Relaxed structures from a DFT study of these cases:
- the reaction La* + 3 Cl* + 2 iPrOH(g) → La vacancy + LaCl(OiPr)2(g) + 2 HCl(g) at a top La atom (originally bonded to 8 Cl) on LaCl3(10-10)
- the etch reaction LaCl3(s) + 2 iPrOH(g) → LaCl(OiPr)2(g) + 2 HCl(g) of bulk LaCl3 (P63/m)
- a top La atom (originally bonded to 8 Cl) carrying 2 OiPr (the surface has 2 Cl fewer) on LaCl3(10-10)
- a top La atom (originally bonded to 8 Cl) carrying 1 OiPr (the surface has 1 Cl fewer) on LaCl3(10-10)
- the reaction La* + 3 Cl* → La vacancy + LaCl3(g) at a top La atom (originally bonded to 8 Cl) on LaCl3(10-10)
- the reaction La(OiPr)* + Cl* + iPrOH(g) → La(OiPr)2* + HCl(g) at a top La atom (originally bonded to 8 Cl) on LaCl3(10-10)
- the reaction La(OiPr)2* + Cl* → La vacancy + LaCl(OiPr)2(g) at a top La atom (originally bonded to 8 Cl) on LaCl3(10-10)

They can include metastable forms and reference structures, such as a clean host or a free molecule. Learned potentials proposed many of the starting structures, and made any amorphous part.

A slab (C3Cl71H7La24O), relaxed in r2SCAN+rVV10 with the first 24 atoms held:
106
Lattice="14.9225 0 0 7.4612 13.1115 0 0 0 32.5" pbc="T T F"
Cl 4.605 1.092 6.001
Cl 12.065 1.092 6
Cl 4.604 5.463 6
Cl 12.065 5.463 6
Cl 12.065 9.834 6
Cl 19.526 9.833 6.001
Cl 1.692 1.092 7.381
Cl 9.152 1.092 7.381
Cl 9.153 5.463 7.381
Cl 16.614 5.463 7.381
Cl 9.153 9.833 7.381
Cl 16.614 9.833 7.381
La 3.735 3.277 7.649
La 11.196 3.277 7.649
La 11.196 7.648 7.649
La 18.657 7.647 7.649
La 11.196 12.018 7.649
La 18.657 12.018 7.649
Cl 6.613 3.278 7.957
Cl 14.074 3.277 7.956
Cl 6.613 7.648 7.957
Cl 14.074 7.648 7.956
Cl 14.074 12.018 7.957
Cl 21.535 12.018 7.956
Cl 4.496 1.094 9.485
Cl 11.96 1.091 9.486
Cl 4.499 5.465 9.484
Cl 11.96 5.461 9.484
Cl 11.958 9.831 9.484
Cl 19.422 9.834 9.485
La 7.425 1.095 9.764
La 14.892 1.092 9.77
La 7.428 5.466 9.772
La 14.889 5.462 9.772
La 7.431 9.832 9.771
La 14.886 9.829 9.766
Cl 1.936 3.279 9.969
Cl 9.395 3.279 9.968
Cl 9.398 7.646 9.97
Cl 16.857 7.647 9.968
Cl 9.4 12.018 9.969
Cl 16.853 12.017 9.97
Cl 6.284 3.285 11.386
Cl 13.755 3.274 11.391
Cl 13.745 7.641 11.387
Cl 6.29 7.654 11.392
Cl 13.737 12.017 11.378
Cl 21.224 12.016 11.386
Cl 1.192 1.099 12.469
Cl 8.621 1.101 12.456
Cl 8.635 5.465 12.475
Cl 16.098 5.465 12.475
Cl 8.653 9.824 12.473
Cl 16.079 9.821 12.461
Cl 5.52 1.097 13.88
Cl 13.013 1.071 13.883
Cl 5.529 5.475 13.892
Cl 12.99 5.456 13.893
Cl 12.984 9.824 13.887
Cl 20.473 9.855 13.904
La 7.497 3.279 14.082
La 14.96 3.278 14.095
La 7.497 7.649 14.1
La 14.961 7.646 14.091
La 7.531 12.018 14.079
La 14.948 12.017 14.061
Cl 17.897 12.005 14.233
Cl 2.972 3.296 14.377
Cl 10.419 3.253 14.37
Cl 10.431 7.625 14.388
Cl 17.879 7.684 14.379
Cl 10.444 12.015 14.375
Cl 0.876 1.104 15.899
Cl 8.297 1.06 15.879
Cl 8.315 5.45 15.912
Cl 15.776 5.47 15.908
Cl 8.336 9.822 15.907
Cl 15.761 9.874 15.909
La 11.179 0.969 16.175
La 3.736 1.106 16.202
La 11.192 5.413 16.208
La 3.729 5.502 16.2
La 11.197 9.816 16.208
La 18.634 9.958 16.206
Cl 5.778 3.281 16.473
Cl 13.236 3.259 16.474
Cl 13.239 7.639 16.48
Cl 5.767 7.672 16.482
Cl 13.232 12.021 16.475
Cl 20.802 12.029 16.511
O 17.946 12.045 17.213
Cl 17.764 7.692 17.844
Cl 10.322 3.188 17.853
Cl 2.878 3.3 17.86
Cl 10.338 7.617 17.865
Cl 10.326 12.017 17.858
C 18.05 12.273 18.616
H 8.806 0.385 18.718
H 11.268 0.03 18.792
H 19.677 10.849 18.894
H 16.004 11.775 19.02
H 18.032 10.19 19.189
C 16.687 12.609 19.194
C 18.681 11.066 19.296
H 16.755 12.794 20.267
H 18.808 11.235 20.366

A slab (C3Cl71H7La24O), relaxed in r2SCAN+rVV10 with the first 24 atoms held:
106
Lattice="14.9225 0 0 7.4612 13.1115 0 0 0 32.5" pbc="T T F"
Cl 4.605 1.092 6.001
Cl 12.065 1.092 6
Cl 4.604 5.463 6
Cl 12.065 5.463 6
Cl 12.065 9.834 6
Cl 19.526 9.833 6.001
Cl 1.692 1.092 7.381
Cl 9.152 1.092 7.381
Cl 9.153 5.463 7.381
Cl 16.614 5.463 7.381
Cl 9.153 9.833 7.381
Cl 16.614 9.833 7.381
La 3.735 3.277 7.649
La 11.196 3.277 7.649
La 11.196 7.648 7.649
La 18.657 7.647 7.649
La 11.196 12.018 7.649
La 18.657 12.018 7.649
Cl 6.613 3.278 7.957
Cl 14.074 3.277 7.956
Cl 6.613 7.648 7.957
Cl 14.074 7.648 7.956
Cl 14.074 12.018 7.957
Cl 21.535 12.018 7.956
Cl 4.496 1.09 9.485
Cl 11.96 1.093 9.485
Cl 4.496 5.464 9.485
Cl 11.96 5.461 9.487
Cl 11.959 9.831 9.484
Cl 19.421 9.836 9.484
La 7.424 1.088 9.765
La 14.892 1.091 9.771
La 7.424 5.465 9.764
La 14.892 5.463 9.77
La 7.428 9.836 9.772
La 14.889 9.832 9.772
Cl 1.939 3.277 9.969
Cl 9.391 3.276 9.969
Cl 9.394 7.65 9.968
Cl 16.858 7.65 9.969
Cl 9.398 12.017 9.969
Cl 16.856 12.017 9.968
Cl 6.274 3.276 11.378
Cl 13.763 3.275 11.386
Cl 13.752 7.645 11.389
Cl 6.282 7.656 11.384
Cl 13.746 12.011 11.388
Cl 21.214 12.025 11.393
Cl 1.191 1.083 12.474
Cl 8.617 1.081 12.462
Cl 8.621 5.471 12.456
Cl 16.115 5.47 12.469
Cl 8.634 9.837 12.476
Cl 16.097 9.837 12.475
Cl 5.522 1.083 13.889
Cl 13.011 1.114 13.903
Cl 13.012 5.441 13.883
Cl 5.518 5.469 13.88
Cl 12.99 9.828 13.893
Cl 20.451 9.846 13.891
La 7.485 3.277 14.061
La 14.992 3.277 14.078
La 7.497 7.65 14.081
La 14.958 7.649 14.093
La 7.496 12.02 14.102
La 14.961 12.018 14.092
Cl 10.434 3.265 14.235
Cl 2.982 3.275 14.378
Cl 10.418 7.624 14.372
Cl 17.893 7.667 14.377
Cl 10.43 11.998 14.389
Cl 17.879 12.055 14.38
Cl 0.876 1.082 15.907
Cl 8.3 1.134 15.908
Cl 8.297 5.431 15.878
Cl 15.799 5.476 15.898
Cl 8.315 9.82 15.911
Cl 15.776 9.839 15.906
La 3.737 1.075 16.211
La 11.173 1.218 16.207
La 11.18 5.341 16.176
La 3.736 5.478 16.203
La 11.192 9.785 16.208
La 18.652 9.873 16.2
Cl 5.77 3.281 16.477
Cl 13.34 3.289 16.511
Cl 13.236 7.63 16.473
Cl 5.779 7.652 16.473
Cl 13.24 12.011 16.481
Cl 20.689 12.043 16.484
O 10.486 3.304 17.213
Cl 17.768 12.064 17.845
Cl 2.865 3.277 17.86
Cl 10.322 7.56 17.852
Cl 17.796 7.672 17.86
Cl 10.336 11.988 17.866
C 10.594 3.534 18.616
H 8.815 4.763 18.719
H 11.277 4.401 18.788
H 12.218 2.107 18.893
H 8.547 3.043 19.026
H 10.571 1.453 19.193
C 9.233 3.876 19.195
C 11.224 2.328 19.297
H 9.305 4.063 20.268
H 11.353 2.498 20.367

A slab (C3Cl71H7La24O), relaxed in r2SCAN+rVV10 with the first 24 atoms held:
106
Lattice="14.9225 0 0 7.4612 13.1115 0 0 0 32.5" pbc="T T F"
Cl 4.605 1.092 6.001
Cl 12.065 1.092 6
Cl 4.604 5.463 6
Cl 12.065 5.463 6
Cl 12.065 9.834 6
Cl 19.526 9.833 6.001
Cl 1.692 1.092 7.381
Cl 9.152 1.092 7.381
Cl 9.153 5.463 7.381
Cl 16.614 5.463 7.381
Cl 9.153 9.833 7.381
Cl 16.614 9.833 7.381
La 3.735 3.277 7.649
La 11.196 3.277 7.649
La 11.196 7.648 7.649
La 18.657 7.647 7.649
La 11.196 12.018 7.649
La 18.657 12.018 7.649
Cl 6.613 3.278 7.957
Cl 14.074 3.277 7.956
Cl 6.613 7.648 7.957
Cl 14.074 7.648 7.956
Cl 14.074 12.018 7.957
Cl 21.535 12.018 7.956
Cl 4.498 1.091 9.485
Cl 11.958 1.093 9.484
Cl 4.498 5.464 9.485
Cl 11.958 5.461 9.484
Cl 11.96 9.832 9.486
Cl 19.422 9.834 9.486
La 7.427 1.089 9.764
La 14.888 1.094 9.77
La 7.427 5.466 9.765
La 14.889 5.461 9.77
La 7.429 9.836 9.772
La 14.89 9.83 9.772
Cl 1.937 3.277 9.969
Cl 9.393 3.277 9.97
Cl 9.396 7.649 9.968
Cl 16.857 7.646 9.97
Cl 9.396 12.02 9.97
Cl 16.857 12.017 9.968
Cl 6.284 3.277 11.38
Cl 13.754 3.277 11.387
Cl 13.747 7.639 11.389
Cl 6.29 7.651 11.386
Cl 13.752 12.015 11.386
Cl 21.208 12.027 11.389
Cl 1.177 1.096 12.472
Cl 8.631 1.087 12.464
Cl 8.632 5.469 12.463
Cl 16.099 5.461 12.472
Cl 8.642 9.841 12.47
Cl 16.102 9.827 12.47
Cl 5.543 1.089 13.886
Cl 12.995 1.122 13.919
Cl 12.995 5.433 13.917
Cl 5.543 5.467 13.884
Cl 12.995 9.833 13.867
Cl 20.457 9.835 13.867
La 7.501 3.278 14.059
La 14.972 3.278 14.089
La 14.948 7.638 14.094
La 7.515 7.655 14.082
La 7.488 12.029 14.094
La 14.976 12.013 14.083
Cl 10.44 3.277 14.263
Cl 2.981 3.279 14.365
Cl 10.421 7.606 14.383
Cl 17.889 7.643 14.361
Cl 10.43 12.026 14.359
Cl 17.882 12.062 14.384
Cl 0.866 1.093 15.907
Cl 8.31 1.138 15.925
Cl 8.309 5.419 15.925
Cl 15.79 5.463 15.906
Cl 8.318 9.842 15.89
Cl 15.781 9.824 15.889
La 3.733 1.086 16.194
La 11.167 1.218 16.247
La 11.166 5.338 16.245
La 3.735 5.471 16.194
La 11.205 9.819 16.171
La 18.667 9.85 16.172
Cl 5.775 3.278 16.476
Cl 13.292 3.278 16.534
Cl 5.792 7.647 16.465
Cl 13.235 7.632 16.471
Cl 13.252 12.022 16.466
Cl 20.699 12.036 16.472
O 10.483 3.278 17.317
Cl 10.332 7.704 17.837
Cl 17.812 7.654 17.848
Cl 10.348 12.013 17.847
Cl 17.794 11.963 17.839
Cl 2.868 3.279 17.853
H 8.547 3.279 18.036
C 9.572 3.278 18.431
H 9.511 1.121 18.708
H 9.516 5.436 18.71
C 9.778 2.025 19.259
C 9.781 4.53 19.26
H 10.818 1.952 19.594
H 10.821 4.6 19.596
H 9.142 2.037 20.146
H 9.145 4.52 20.147

A slab (C3Cl71H7La24O), relaxed in r2SCAN+rVV10 with the first 24 atoms held:
106
Lattice="14.9225 0 0 7.4612 13.1115 0 0 0 32.5" pbc="T T F"
Cl 4.605 1.092 6.001
Cl 12.065 1.092 6
Cl 4.604 5.463 6
Cl 12.065 5.463 6
Cl 12.065 9.834 6
Cl 19.526 9.833 6.001
Cl 1.692 1.092 7.381
Cl 9.152 1.092 7.381
Cl 9.153 5.463 7.381
Cl 16.614 5.463 7.381
Cl 9.153 9.833 7.381
Cl 16.614 9.833 7.381
La 3.735 3.277 7.649
La 11.196 3.277 7.649
La 11.196 7.648 7.649
La 18.657 7.647 7.649
La 11.196 12.018 7.649
La 18.657 12.018 7.649
Cl 6.613 3.278 7.957
Cl 14.074 3.277 7.956
Cl 6.613 7.648 7.957
Cl 14.074 7.648 7.956
Cl 14.074 12.018 7.957
Cl 21.535 12.018 7.956
Cl 4.498 1.091 9.485
Cl 11.958 1.093 9.484
Cl 4.498 5.464 9.485
Cl 11.959 5.461 9.484
Cl 11.96 9.833 9.485
Cl 19.421 9.833 9.485
La 7.427 1.091 9.768
La 14.889 1.092 9.768
La 7.427 5.464 9.768
La 14.89 5.463 9.768
La 7.428 9.834 9.772
La 14.889 9.832 9.772
Cl 1.937 3.277 9.968
Cl 9.394 3.278 9.97
Cl 9.396 7.648 9.97
Cl 16.857 7.649 9.968
Cl 9.396 12.018 9.968
Cl 16.857 12.018 9.97
Cl 6.282 3.277 11.383
Cl 13.756 3.277 11.383
Cl 6.29 7.649 11.389
Cl 13.747 7.641 11.387
Cl 13.751 12.017 11.389
Cl 21.209 12.025 11.387
Cl 1.183 1.087 12.465
Cl 8.628 1.091 12.469
Cl 8.628 5.464 12.47
Cl 16.105 5.467 12.465
Cl 8.635 9.837 12.471
Cl 16.096 9.829 12.471
Cl 5.535 1.089 13.889
Cl 12.999 1.115 13.901
Cl 12.999 5.44 13.902
Cl 5.535 5.466 13.888
Cl 12.99 9.827 13.878
Cl 20.452 9.839 13.877
La 7.493 3.277 14.075
La 14.985 3.277 14.073
La 7.508 7.65 14.09
La 14.947 7.64 14.09
La 7.486 12.026 14.091
La 14.969 12.016 14.09
Cl 10.44 3.277 14.289
Cl 2.982 3.277 14.365
Cl 10.415 7.616 14.373
Cl 17.891 7.649 14.362
Cl 10.431 12.017 14.362
Cl 17.877 12.05 14.372
Cl 0.871 1.08 15.896
Cl 8.309 1.135 15.925
Cl 8.309 5.419 15.926
Cl 15.793 5.475 15.896
Cl 8.304 9.848 15.892
Cl 15.766 9.817 15.891
La 3.733 1.082 16.198
La 11.178 1.208 16.226
La 11.178 5.346 16.227
La 3.732 5.472 16.197
La 11.188 9.815 16.177
La 18.649 9.851 16.176
Cl 5.764 3.278 16.48
Cl 13.352 3.277 16.495
Cl 5.782 7.65 16.471
Cl 13.215 7.623 16.484
Cl 13.244 12.016 16.471
Cl 20.676 12.043 16.484
O 10.539 3.276 17.312
Cl 10.265 7.687 17.817
Cl 17.726 11.979 17.816
Cl 2.853 3.276 17.852
Cl 17.797 7.657 17.852
Cl 10.336 12.009 17.853
C 10.508 3.277 18.744
H 10.649 1.112 19.002
H 12.229 1.972 18.966
H 12.227 4.586 18.961
H 10.644 5.442 19.003
H 9.456 3.277 19.058
C 11.181 2.025 19.288
C 11.18 4.53 19.286
H 11.188 2.026 20.379
H 11.19 4.529 20.377

A slab (C6Cl70H14La24O2), relaxed in r2SCAN+rVV10 with the first 24 atoms held:
116
Lattice="14.9225 0 0 7.4612 13.1115 0 0 0 32.5" pbc="T T F"
Cl 4.605 1.092 6.001
Cl 12.065 1.092 6
Cl 4.604 5.463 6
Cl 12.065 5.463 6
Cl 12.065 9.834 6
Cl 19.526 9.833 6.001
Cl 1.692 1.092 7.381
Cl 9.152 1.092 7.381
Cl 9.153 5.463 7.381
Cl 16.614 5.463 7.381
Cl 9.153 9.833 7.381
Cl 16.614 9.833 7.381
La 3.735 3.277 7.649
La 11.196 3.277 7.649
La 11.196 7.648 7.649
La 18.657 7.647 7.649
La 11.196 12.018 7.649
La 18.657 12.018 7.649
Cl 6.613 3.278 7.957
Cl 14.074 3.277 7.956
Cl 6.613 7.648 7.957
Cl 14.074 7.648 7.956
Cl 14.074 12.018 7.957
Cl 21.535 12.018 7.956
Cl 4.498 1.093 9.484
Cl 11.958 1.094 9.484
Cl 4.498 5.457 9.485
Cl 11.959 5.468 9.485
Cl 11.959 9.833 9.484
Cl 19.419 9.831 9.484
La 7.428 1.093 9.76
La 14.886 1.084 9.782
La 7.431 5.462 9.765
La 14.892 5.464 9.765
La 7.425 9.841 9.782
La 14.89 9.832 9.761
Cl 1.932 3.269 9.978
Cl 9.399 3.277 9.963
Cl 16.861 7.649 9.964
Cl 9.393 7.656 9.978
Cl 9.394 12.018 9.976
Cl 16.858 12.018 9.967
Cl 6.301 3.268 11.385
Cl 13.743 3.287 11.379
Cl 6.282 7.638 11.378
Cl 13.763 7.656 11.385
Cl 13.748 12.018 11.375
Cl 21.179 12.019 11.396
Cl 1.119 1.056 12.502
Cl 8.644 1.091 12.455
Cl 8.657 5.449 12.461
Cl 16.118 5.477 12.461
Cl 16.104 9.834 12.455
Cl 8.579 9.87 12.502
Cl 5.539 1.073 13.885
Cl 12.961 1.121 13.872
Cl 5.54 5.429 13.852
Cl 13.002 5.496 13.852
Cl 20.423 9.805 13.872
Cl 12.999 9.851 13.884
La 7.533 3.261 14.085
La 14.961 3.299 14.053
La 7.501 7.625 14.054
La 14.993 7.664 14.087
La 14.972 12.018 14.053
La 7.312 12.019 14.195
Cl 17.933 12.017 14.23
Cl 10.433 3.235 14.39
Cl 2.964 3.257 14.352
Cl 10.424 7.667 14.351
Cl 17.894 7.69 14.391
Cl 10.352 12.018 14.406
Cl 8.361 1.025 15.9
Cl 0.813 1.108 15.912
Cl 8.335 5.443 15.886
Cl 15.796 5.482 15.886
Cl 8.274 9.818 15.912
Cl 15.822 9.899 15.9
La 11.272 0.88 16.229
La 3.717 1.092 16.177
La 11.209 5.435 16.161
La 3.748 5.489 16.16
La 11.178 9.832 16.176
La 18.734 10.045 16.228
O 20.488 12.019 16.208
Cl 13.278 3.331 16.416
Cl 5.817 7.593 16.414
Cl 5.787 3.25 16.46
Cl 13.248 7.674 16.461
Cl 13.211 12.017 16.487
H 7.354 12.019 17.262
O 17.975 12.019 17.386
C 21.2 12.018 17.472
H 13.664 1.074 17.738
H 6.203 9.851 17.734
Cl 2.868 3.269 17.834
Cl 10.435 3.283 17.848
Cl 17.896 7.64 17.847
Cl 10.328 7.655 17.832
H 15.949 12.013 17.788
Cl 10.281 12.018 17.874
C 13.446 0.156 18.292
C 20.908 10.768 18.291
C 16.892 12.018 18.347
H 9.377 1.069 18.619
H 16.854 9.855 18.628
H 12.418 0.155 18.676
H 19.881 10.768 18.676
C 9.478 0.155 19.205
H 14.095 0.189 19.169
H 6.636 10.734 19.166
C 16.949 10.772 19.21
H 10.407 0.201 19.781
H 17.878 10.735 19.787
H 8.649 0.151 19.915
H 16.119 10.774 19.92

A slab (C6Cl70H14La24O2), relaxed in r2SCAN+rVV10 with the first 24 atoms held:
116
Lattice="14.9225 0 0 7.4612 13.1115 0 0 0 32.5" pbc="T T F"
Cl 4.605 1.092 6.001
Cl 12.065 1.092 6
Cl 4.604 5.463 6
Cl 12.065 5.463 6
Cl 12.065 9.834 6
Cl 19.526 9.833 6.001
Cl 1.692 1.092 7.381
Cl 9.152 1.092 7.381
Cl 9.153 5.463 7.381
Cl 16.614 5.463 7.381
Cl 9.153 9.833 7.381
Cl 16.614 9.833 7.381
La 3.735 3.277 7.649
La 11.196 3.277 7.649
La 11.196 7.648 7.649
La 18.657 7.647 7.649
La 11.196 12.018 7.649
La 18.657 12.018 7.649
Cl 6.613 3.278 7.957
Cl 14.074 3.277 7.956
Cl 6.613 7.648 7.957
Cl 14.074 7.648 7.956
Cl 14.074 12.018 7.957
Cl 21.535 12.018 7.956
Cl 4.498 1.094 9.484
Cl 11.958 1.095 9.484
Cl 4.498 5.456 9.484
Cl 11.958 5.468 9.483
Cl 11.959 9.832 9.484
Cl 19.419 9.831 9.485
La 7.428 1.095 9.761
La 14.886 1.087 9.784
La 7.431 5.459 9.764
La 14.891 5.465 9.763
La 7.426 9.839 9.784
La 14.89 9.832 9.759
Cl 1.932 3.273 9.977
Cl 9.4 3.276 9.964
Cl 16.861 7.648 9.963
Cl 9.393 7.651 9.977
Cl 9.393 12.019 9.977
Cl 16.857 12.019 9.966
Cl 6.302 3.27 11.389
Cl 13.74 3.295 11.378
Cl 6.28 7.628 11.377
Cl 13.761 7.654 11.383
Cl 13.745 12.02 11.371
Cl 21.181 12.02 11.4
Cl 16.108 9.836 12.449
Cl 1.118 1.075 12.498
Cl 8.648 1.089 12.459
Cl 8.655 5.436 12.467
Cl 16.114 5.484 12.465
Cl 8.584 9.854 12.495
Cl 5.533 1.084 13.876
Cl 12.96 1.137 13.877
Cl 5.538 5.43 13.876
Cl 12.995 5.494 13.871
Cl 12.987 9.842 13.866
Cl 20.43 9.786 13.87
La 7.503 7.611 14.049
La 14.967 12.016 14.043
La 7.53 3.254 14.096
La 14.958 3.314 14.052
La 14.985 7.671 14.087
La 7.311 12.02 14.195
Cl 17.94 12.017 14.262
Cl 10.431 3.234 14.409
Cl 2.964 3.296 14.365
Cl 10.427 7.63 14.358
Cl 17.896 7.684 14.401
Cl 10.339 12.023 14.397
Cl 8.367 1.011 15.903
Cl 0.833 1.143 15.887
Cl 8.331 5.429 15.908
Cl 15.792 5.502 15.908
Cl 8.293 9.786 15.884
Cl 15.818 9.899 15.868
La 11.295 0.865 16.248
La 3.713 1.106 16.166
La 11.198 5.407 16.189
La 3.733 5.519 16.19
La 11.172 9.819 16.16
La 18.749 10.036 16.235
O 20.57 12.024 16.154
Cl 13.276 3.34 16.436
Cl 5.808 7.587 16.434
Cl 13.17 12.013 16.434
Cl 5.777 3.253 16.466
Cl 13.237 7.676 16.46
H 7.452 12.033 17.183
C 21.299 12.024 17.407
O 18.102 11.982 17.465
H 6.343 9.861 17.643
H 13.788 1.076 17.664
Cl 2.867 3.295 17.845
Cl 10.326 7.637 17.84
H 15.443 12.213 17.765
Cl 10.418 3.166 17.874
Cl 17.865 7.793 17.878
Cl 10.272 12.02 17.859
C 13.56 0.167 18.225
C 21.034 10.762 18.215
H 12.534 0.192 18.61
H 20.012 10.73 18.604
C 15.962 11.86 18.65
H 9.932 0.331 18.742
H 15.924 10.768 18.664
C 17.4 12.335 18.675
H 14.207 0.195 19.104
H 6.766 10.729 19.089
H 15.432 12.234 19.528
H 18.11 10.694 19.881
C 18.095 11.788 19.915
H 19.115 12.149 20.037
H 17.532 12.081 20.802

A slab (C6Cl70H14La24O2), relaxed in r2SCAN+rVV10 with the first 24 atoms held:
116
Lattice="14.9225 0 0 7.4612 13.1115 0 0 0 32.5" pbc="T T F"
Cl 4.605 1.092 6.001
Cl 12.065 1.092 6
Cl 4.604 5.463 6
Cl 12.065 5.463 6
Cl 12.065 9.834 6
Cl 19.526 9.833 6.001
Cl 1.692 1.092 7.381
Cl 9.152 1.092 7.381
Cl 9.153 5.463 7.381
Cl 16.614 5.463 7.381
Cl 9.153 9.833 7.381
Cl 16.614 9.833 7.381
La 3.735 3.277 7.649
La 11.196 3.277 7.649
La 11.196 7.648 7.649
La 18.657 7.647 7.649
La 11.196 12.018 7.649
La 18.657 12.018 7.649
Cl 6.613 3.278 7.957
Cl 14.074 3.277 7.956
Cl 6.613 7.648 7.957
Cl 14.074 7.648 7.956
Cl 14.074 12.018 7.957
Cl 21.535 12.018 7.956
Cl 4.495 1.093 9.485
Cl 11.96 1.092 9.488
Cl 4.497 5.467 9.485
Cl 11.961 5.459 9.485
Cl 11.958 9.829 9.485
Cl 19.422 9.836 9.486
La 7.421 1.093 9.759
La 14.893 1.093 9.77
La 7.425 5.468 9.769
La 14.892 5.462 9.773
La 7.431 9.833 9.774
La 14.886 9.827 9.767
Cl 1.94 3.28 9.968
Cl 9.391 3.28 9.969
Cl 9.397 7.646 9.969
Cl 16.858 7.648 9.968
Cl 9.401 12.017 9.969
Cl 16.851 12.017 9.969
Cl 6.274 3.286 11.381
Cl 13.767 3.275 11.391
Cl 13.75 7.634 11.393
Cl 6.291 7.658 11.396
Cl 13.734 12.012 11.377
Cl 21.228 12.022 11.389
Cl 8.607 1.094 12.448
Cl 1.213 1.095 12.467
Cl 8.623 5.469 12.47
Cl 16.116 5.47 12.477
Cl 8.657 9.823 12.475
Cl 16.085 9.822 12.461
Cl 5.522 1.094 13.877
Cl 13.037 1.093 13.894
Cl 13.015 5.425 13.913
Cl 5.532 5.481 13.895
Cl 12.991 9.813 13.883
Cl 20.48 9.864 13.904
La 7.493 3.279 14.066
La 14.999 3.275 14.09
La 7.509 7.65 14.105
La 14.966 7.642 14.101
La 7.54 12.021 14.083
La 14.955 12.016 14.055
Cl 10.431 3.243 14.25
Cl 17.899 12.051 14.234
Cl 2.995 3.302 14.385
Cl 10.427 7.59 14.389
Cl 17.889 7.698 14.388
Cl 10.456 12.002 14.378
Cl 0.91 1.091 15.9
Cl 8.293 1.086 15.892
Cl 8.312 5.407 15.922
Cl 15.802 5.481 15.918
Cl 8.342 9.823 15.908
Cl 15.772 9.884 15.896
La 3.751 1.094 16.201
La 11.17 1.078 16.177
La 11.182 5.275 16.206
La 3.74 5.526 16.203
La 11.203 9.776 16.193
La 18.648 10.017 16.194
Cl 13.349 3.232 16.516
Cl 5.782 3.28 16.48
Cl 13.244 7.621 16.483
Cl 5.784 7.674 16.485
Cl 13.243 12.013 16.466
Cl 20.808 12.056 16.504
O 10.506 3.185 17.23
O 17.963 12.086 17.235
Cl 10.32 7.591 17.841
Cl 2.892 3.309 17.868
Cl 17.789 7.751 17.853
Cl 10.354 11.997 17.862
H 15.636 12.609 18.378
C 10.602 3.048 18.639
C 17.745 12.195 18.64
H 16.009 10.926 18.75
H 8.8 1.851 18.761
H 11.294 2.204 18.871
H 12.212 4.5 18.866
H 10.547 0.115 18.955
H 8.559 3.573 19.033
C 16.281 11.961 18.973
H 10.558 5.162 19.109
H 19.708 11.406 19.141
C 9.235 2.737 19.226
H 18.389 10.197 19.183
C 11.212 4.296 19.264
C 18.659 11.24 19.398
H 16.089 12.148 20.032
H 9.295 2.572 20.304
H 11.326 4.184 20.343
H 18.55 11.362 20.477

A slab (C6Cl70H14La24O2), relaxed in r2SCAN+rVV10 with the first 24 atoms held:
116
Lattice="14.9225 0 0 7.4612 13.1115 0 0 0 32.5" pbc="T T F"
Cl 4.605 1.092 6.001
Cl 12.065 1.092 6
Cl 4.604 5.463 6
Cl 12.065 5.463 6
Cl 12.065 9.834 6
Cl 19.526 9.833 6.001
Cl 1.692 1.092 7.381
Cl 9.152 1.092 7.381
Cl 9.153 5.463 7.381
Cl 16.614 5.463 7.381
Cl 9.153 9.833 7.381
Cl 16.614 9.833 7.381
La 3.735 3.277 7.649
La 11.196 3.277 7.649
La 11.196 7.648 7.649
La 18.657 7.647 7.649
La 11.196 12.018 7.649
La 18.657 12.018 7.649
Cl 6.613 3.278 7.957
Cl 14.074 3.277 7.956
Cl 6.613 7.648 7.957
Cl 14.074 7.648 7.956
Cl 14.074 12.018 7.957
Cl 21.535 12.018 7.956
Cl 4.498 1.088 9.483
Cl 11.959 1.097 9.485
Cl 4.494 5.457 9.481
Cl 11.96 5.467 9.489
Cl 11.963 9.832 9.485
Cl 19.42 9.833 9.485
La 7.427 5.462 9.746
La 7.426 1.085 9.758
La 14.889 1.085 9.792
La 14.892 5.465 9.767
La 7.425 9.847 9.783
La 14.894 9.833 9.769
Cl 1.934 3.271 9.98
Cl 9.394 3.274 9.963
Cl 16.862 7.649 9.966
Cl 9.393 7.657 9.972
Cl 9.395 12.019 9.978
Cl 16.861 12.019 9.966
Cl 6.277 3.267 11.367
Cl 13.751 3.287 11.392
Cl 6.28 7.63 11.355
Cl 13.771 7.656 11.396
Cl 13.758 12.011 11.385
Cl 21.185 12.031 11.412
Cl 8.639 5.449 12.432
Cl 1.122 1.054 12.514
Cl 8.627 1.086 12.452
Cl 16.128 5.483 12.467
Cl 16.127 9.848 12.467
Cl 8.59 9.862 12.494
Cl 5.52 5.443 13.844
Cl 20.41 9.771 13.788
Cl 5.517 1.064 13.877
Cl 12.989 1.149 13.944
Cl 13.032 5.474 13.887
Cl 13.007 9.848 13.884
La 7.481 3.271 14.043
La 7.516 7.614 14.016
La 15.006 3.301 14.054
La 14.999 7.677 14.105
La 14.988 12.016 14.085
Cl 10.443 3.299 14.221
La 7.298 11.977 14.247
Cl 10.438 7.624 14.338
Cl 17.934 12.1 14.35
Cl 2.982 3.273 14.367
Cl 17.91 7.675 14.385
Cl 10.351 11.998 14.421
Cl 0.852 1.108 15.911
Cl 8.299 1.134 15.874
Cl 8.313 5.418 15.872
Cl 15.812 5.498 15.91
Cl 8.301 9.746 15.89
Cl 15.85 9.879 15.889
La 3.73 1.079 16.184
La 11.176 1.259 16.187
La 11.177 5.376 16.164
La 3.743 5.508 16.187
La 11.195 9.808 16.168
La 18.824 9.989 16.171
O 20.603 11.786 16.183
Cl 5.831 7.592 16.392
Cl 5.769 3.278 16.459
Cl 13.336 3.359 16.495
Cl 13.238 7.658 16.475
Cl 13.225 12.016 16.483
O 10.473 3.285 17.198
H 7.456 11.872 17.255
C 21.297 11.889 17.448
H 13.711 0.944 17.51
Cl 2.869 3.274 17.849
Cl 10.304 7.621 17.826
Cl 17.746 12.15 17.796
Cl 17.925 7.742 17.859
H 6.294 9.75 17.86
Cl 10.299 11.987 17.873
C 13.533 0.086 18.163
C 20.984 10.701 18.348
H 12.518 0.086 18.569
C 10.53 3.063 18.603
H 8.697 1.913 18.663
H 19.943 10.721 18.695
H 11.168 2.166 18.799
H 12.202 4.424 18.91
H 14.216 0.221 19.006
H 8.495 3.644 18.951
C 9.14 2.784 19.146
H 10.579 5.144 19.175
H 6.678 10.735 19.248
C 11.193 4.244 19.296
H 9.174 2.603 20.222
H 11.289 4.071 20.368
